Relaxed crystal structures

Ba2IrO5 (Pnma), relaxed in r2SCAN:
{"group": "Pnma", "cell": {"a": 7.348, "b": 5.684, "c": 11.553}, "sites": [["Ba", "4c", 0.0165, 0.25, 0.2128], ["Ba", "4c", 0.3358, 0.25, 0.9202], ["Ir", "4c", 0.3307, 0.25, 0.5637], ["O", "4a", 0, 0, 0], ["O", "4c", 0.2077, 0.25, 0.4127], ["O", "4c", 0.4752, 0.25, 0.6985], ["O", "8d", 0.1803, 0.0092, 0.6182]]}

Ba3IrO6 (R-3c), relaxed in r2SCAN:
{"group": "R-3c", "cell": {"a": 9.882, "c": 12.615}, "sites": [["Ba", "18e", 0.3423, 0, 0.25], ["Ir", "6b", 0, 0, 0], ["O", "36f", 0.1686, 0.0135, 0.0879]]}

Ba4Ir2O9 (P321), relaxed in r2SCAN:
{"group": "P321", "cell": {"a": 10.025, "c": 8.622}, "sites": [["Ba", "6g", 0.0103, 0.6793, 0.2521], ["Ba", "3f", 0.3275, 0, 0.5], ["Ba", "3e", 0.3374, 0, 0], ["Ir", "2c", 0, 0, 0.3528], ["Ir", "2d", "1/3", "2/3", 0.0882], ["Ir", "2d", "1/3", "2/3", 0.4152], ["O", "3f", 0.8403, 0, 0.5], ["O", "6g", 0.1686, 0.0048, 0.2311], ["O", "6g", 0.1786, 0.5215, 0.2516], ["O", "6g", 0.5035, 0.8248, 0.975], ["O", "6g", 0.1748, 0.672, 0.5282]]}

Ba3Ir2O9 (P63/mmc), relaxed in r2SCAN:
{"group": "P6_3/mmc", "cell": {"a": 5.829, "c": 14.528}, "sites": [["Ba", "2b", 0, 0, 0.25], ["Ba", "4f", "1/3", "2/3", 0.0818], ["Ir", "4f", "1/3", "2/3", 0.8456], ["O", "6h", 0.5177, 0.0354, 0.25], ["O", "12k", 0.8232, 0.6464, 0.0885]]}

Ba3Ir2O9 (P-3m1), relaxed in r2SCAN:
{"group": "P-3m1", "cell": {"a": 5.752, "c": 7.152}, "sites": [["Ba", "1a", 0, 0, 0], ["Ba", "2d", "1/3", "2/3", 0.6516], ["Ir", "2d", "1/3", "2/3", 0.164], ["O", "3e", 0.5, 0, 0], ["O", "6i", 0.1792, 0.8208, 0.3084]]}

Ba4Ir3O12 (R-3m), relaxed in r2SCAN:
{"group": "R-3m", "cell": {"a": 5.812, "c": 29.474}, "sites": [["Ba", "6c", 0, 0, 0.1202], ["Ba", "6c", 0, 0, 0.2952], ["Ir", "3b", 0, 0, 0.5], ["Ir", "6c", 0, 0, 0.4127], ["O", "18h", 0.1788, 0.8212, 0.0447], ["O", "18h", 0.4888, 0.5112, 0.1238]]}

Ba3Ir2O9 (P63/mmc), relaxed in r2SCAN:
{"group": "P6_3/mmc", "cell": {"a": 5.783, "c": 28.957}, "sites": [["Ba", "2a", 0, 0, 0], ["Ba", "2b", 0, 0, 0.25], ["Ba", "4f", "2/3", "1/3", 0.0841], ["Ba", "4f", "1/3", "2/3", 0.1619], ["Ir", "4f", "1/3", "2/3", 0.0407], ["Ir", "4f", "2/3", "1/3", 0.202], ["O", "6g", 0.5, 0, 0], ["O", "6h", 0.5176, 0.0352, 0.25], ["O", "12k", 0.1799, 0.3598, 0.0761], ["O", "12k", 0.8241, 0.6482, 0.1686]]}

Ba3Ir2O9 (P-3m1), relaxed in HSE06:
{"group": "P-3m1", "cell": {"a": 5.749, "c": 7.163}, "sites": [["Ba", "1a", 0, 0, 0], ["Ba", "2d", "1/3", "2/3", 0.6539], ["Ir", "2d", "1/3", "2/3", 0.1641], ["O", "3e", 0.5, 0, 0], ["O", "6i", 0.1804, 0.8196, 0.3057]]}
